Relaxed structures: MoSi2N4 on GeBi2Te4

In the stack, the two sheets are strained by up to about 3% to share a cell.

The stack (Bi6Ge3Mo7N28Si14Te12), relaxed in r2SCAN+rVV10:
70
Lattice="7.5682 0 0 -3.7841 6.5543 0 0 0 35.5264" pbc="T T F"
Te 0 0 7.019
Te 3.784 2.185 7.019
Te 0 4.37 7.019
Bi 5.045 0 8.741
Bi 1.262 2.185 8.741
Bi -2.522 4.369 8.741
Te 2.523 0 10.845
Te -1.261 2.185 10.845
Te 2.523 4.37 10.845
Ge 0 0 12.508
Ge 3.785 2.185 12.503
Ge 0 4.369 12.503
Te 5.046 0 14.159
Te 1.261 2.185 14.16
Te -2.523 4.369 14.159
Bi 2.523 0 16.263
Bi -1.261 2.185 16.263
Bi 2.522 4.369 16.262
Te 0.001 0 17.988
Te 3.782 2.183 17.985
Te 0.001 4.37 17.988
N 1.391 1.419 21.55
N 1.933 4.227 21.55
N 6.255 0.481 21.553
N 4.095 2.355 21.563
N -0.772 3.289 21.554
N -2.932 5.163 21.552
N -0.231 6.101 21.551
Si 4.634 0.793 22.062
Si -0.231 1.729 22.059
Si 2.472 2.667 22.06
Si 5.176 3.603 22.063
Si 0.31 4.539 22.057
Si 3.013 5.475 22.058
Si -1.853 6.413 22.058
N 4.635 0.793 23.793
N -0.23 1.73 23.791
N 2.472 2.667 23.792
N 5.176 3.604 23.794
N 0.31 4.539 23.79
N 3.013 5.475 23.791
N -1.853 6.413 23.791
Mo 0.31 0.17 25.047
Mo 3.013 1.106 25.047
Mo 5.716 2.042 25.047
Mo 0.85 2.979 25.047
Mo 3.553 3.915 25.047
Mo -1.312 4.852 25.047
Mo 1.391 5.788 25.047
N 4.635 0.794 26.302
N -0.23 1.731 26.302
N 2.472 2.667 26.302
N 5.175 3.603 26.302
N 0.31 4.54 26.302
N 3.013 5.476 26.302
N -1.853 6.412 26.302
Si 4.635 0.794 28.035
Si -0.231 1.731 28.035
Si 2.473 2.668 28.035
Si 5.175 3.603 28.035
Si 0.31 4.54 28.035
Si 3.013 5.476 28.035
Si -1.853 6.413 28.035
N 6.256 0.482 28.542
N 1.391 1.419 28.542
N 4.094 2.355 28.542
N -0.771 3.292 28.542
N 1.932 4.228 28.541
N -2.933 5.164 28.542
N -0.231 6.1 28.542
